Relaxed structures from a DFT study of these cases:
- the reaction Zn(dmae)* + Hdmae(g) → Zn(dmae)2* + H* (on O) (dmae = 2-dimethylaminoethoxide) at a top Zn atom (originally bonded to 3 O) on bare wurtzite ZnO(10-10)
- the reaction Zn(dmae)2* + 2 H* (on O) → Zn vacancy holding 2 H + Zn(dmae)2(g) (dmae = 2-dimethylaminoethoxide) at a top Zn atom (originally bonded to 3 O) on bare wurtzite ZnO(10-10)
- the reaction Zn* + 2 Hdmae(g) → Zn vacancy holding 2 H + Zn(dmae)2(g) (dmae = 2-dimethylaminoethoxide) at a top Zn atom (originally bonded to 3 O) on bare wurtzite ZnO(10-10)
- the etch reaction ZnO(s) + 2 Hdmae(g) → Zn(dmae)2(g) + H2O(g) (dmae = 2-dimethylaminoethoxide) of bulk ZnO (P63mc)
- a top Zn atom (originally bonded to 3 O) carrying 1 dmae (the surface has 1 H on its O atoms; dmae = 2-dimethylaminoethoxide) on bare wurtzite ZnO(10-10)
- a top Zn atom (originally bonded to 3 O) carrying 2 dmae (the surface has 2 H on its O atoms; dmae = 2-dimethylaminoethoxide) on bare wurtzite ZnO(10-10)

They can include metastable forms and reference structures, such as a clean host or a free molecule. Learned potentials proposed many of the starting structures, and made any amorphous part.

A slab (C8H22N2O66Zn64), relaxed in r2SCAN+rVV10 with the first 64 atoms held:
162
Lattice="12.232 0 0 -5.4269 10.9622 0 0 0 30" pbc="T T F"
O 2.527 0.332 6
O 8.643 0.332 6
O 4.228 3.072 6
O 10.344 3.072 6
O -0.187 5.813 6
O 5.929 5.813 6
O 1.514 8.554 6
O 7.63 8.554 6
Zn 0.992 1.289 6.344
Zn 7.108 1.289 6.344
Zn 2.693 4.03 6.344
Zn 8.809 4.03 6.344
Zn -1.722 6.77 6.344
Zn 4.394 6.77 6.344
Zn -0.02 9.511 6.344
Zn 6.096 9.511 6.344
Zn 3.892 1.382 6.815
Zn 10.008 1.382 6.815
Zn -0.522 4.123 6.815
Zn 5.593 4.123 6.815
Zn 1.179 6.863 6.815
Zn 7.295 6.863 6.815
Zn -3.236 9.604 6.815
Zn 2.88 9.604 6.815
O 5.562 0.35 6.964
O 11.678 0.35 6.964
O 1.147 3.091 6.964
O 7.263 3.091 6.964
O 2.848 5.832 6.964
O 8.964 5.832 6.964
O -1.566 8.572 6.964
O 4.55 8.572 6.964
O 3.349 1.715 8.765
O 9.465 1.715 8.765
O -1.066 4.455 8.765
O 5.05 4.455 8.765
O 0.635 7.196 8.765
O 6.751 7.196 8.765
O -3.779 9.936 8.765
O 2.336 9.936 8.765
Zn 6.102 0.01 8.878
Zn 12.218 0.01 8.878
Zn 1.687 2.75 8.878
Zn 7.803 2.75 8.878
Zn 3.389 5.491 8.878
Zn 9.505 5.491 8.878
Zn -1.026 8.231 8.878
Zn 5.09 8.231 8.878
Zn 3.021 0.02 9.675
Zn 9.136 0.02 9.675
Zn 4.722 2.76 9.675
Zn 10.838 2.76 9.675
Zn 0.307 5.501 9.675
Zn 6.423 5.501 9.675
Zn 2.008 8.242 9.675
Zn 8.124 8.242 9.675
O 0.285 1.722 9.758
O 6.401 1.722 9.758
O 1.986 4.463 9.758
O 8.102 4.463 9.758
O -2.428 7.203 9.758
O 3.688 7.203 9.758
O -0.727 9.944 9.758
O 5.389 9.944 9.758
O -0.209 5.835 11.549
O 5.881 5.812 11.526
O 7.595 8.575 11.55
O 2.489 0.322 11.572
O 8.587 0.366 11.553
Zn 0.825 1.376 11.62
O 4.239 3.09 11.599
O 10.316 3.095 11.561
Zn 2.559 4.126 11.632
Zn 8.629 4.126 11.636
Zn -1.876 6.873 11.614
Zn 4.232 6.875 11.636
O 1.462 8.556 11.56
Zn -0.2 9.619 11.632
Zn 5.912 9.593 11.638
Zn 6.904 1.424 11.66
Zn 9.98 1.392 12.436
Zn -0.51 4.138 12.441
Zn 7.296 6.832 12.41
Zn 2.846 9.617 12.422
O 11.659 0.355 12.54
Zn 3.882 1.36 12.466
O 1.143 3.081 12.514
O 8.998 5.834 12.541
Zn 1.189 6.834 12.46
O -1.591 8.566 12.541
O 4.508 8.585 12.547
Zn -3.27 9.591 12.51
O 5.557 0.333 12.568
O 7.275 3.102 12.589
Zn 5.616 4.181 12.558
O 2.862 5.825 12.557
O 6.707 7.071 14.208
O -1.081 4.473 14.328
O 0.586 7.214 14.336
O 2.308 9.955 14.348
O 3.337 1.685 14.363
O 9.454 1.707 14.37
Zn 1.708 2.791 14.408
Zn 9.421 5.455 14.421
Zn -1.03 8.341 14.4
O -3.772 9.859 14.421
Zn 6.795 10.941 14.416
Zn 6.043 0.024 14.528
O 5.132 4.515 14.462
Zn 3.42 5.483 14.488
Zn 5.099 8.147 14.458
Zn 7.774 2.821 14.551
Zn -1.237 2.675 14.919
Zn 4.867 2.693 14.919
Zn 2.158 8.135 14.903
Zn 3.901 10.835 14.92
Zn 0.397 5.45 15.178
Zn 7.888 8.226 15.232
O 0.319 1.701 15.309
O 6.404 1.721 15.322
O 2 4.455 15.26
O 5.446 9.881 15.284
Zn -2.333 10.928 15.301
O 8.179 4.467 15.426
O -2.394 7.223 15.408
O 3.678 7.199 15.353
O -0.741 9.93 15.391
Zn 6.575 5.554 15.588
H 1.201 1.15 16.361
O 7.182 7.283 16.738
C -2.228 7.255 16.831
O 1.973 0.672 16.88
H -0.163 7.846 16.928
H 3.972 4.243 16.973
H -1.976 4.614 17.016
N -0.197 5.764 17.162
H -2.548 8.24 17.2
H 6.004 2.948 17.324
H 3.965 5.965 17.321
H -2.91 6.527 17.275
C -0.823 7.087 17.361
H -3.876 10.951 17.411
H -0.509 3.728 17.509
C -1.062 4.665 17.614
N 5.824 5.035 17.611
H 1.708 6.549 17.586
H 5.366 7.79 17.593
H 1.583 4.794 17.702
C 4.359 5.004 17.653
H 7.453 3.751 17.901
C 1.068 5.729 17.916
C 6.376 7.438 17.86
C 6.368 3.727 17.997
H -0.883 7.287 18.444
C 6.324 6.077 18.536
H 6.793 8.162 18.58
H -1.335 4.792 18.671
H 4.005 4.775 18.67
H 7.348 5.806 18.806
H 6.086 3.475 19.029
H 0.877 5.831 18.993
H 5.717 6.087 19.454
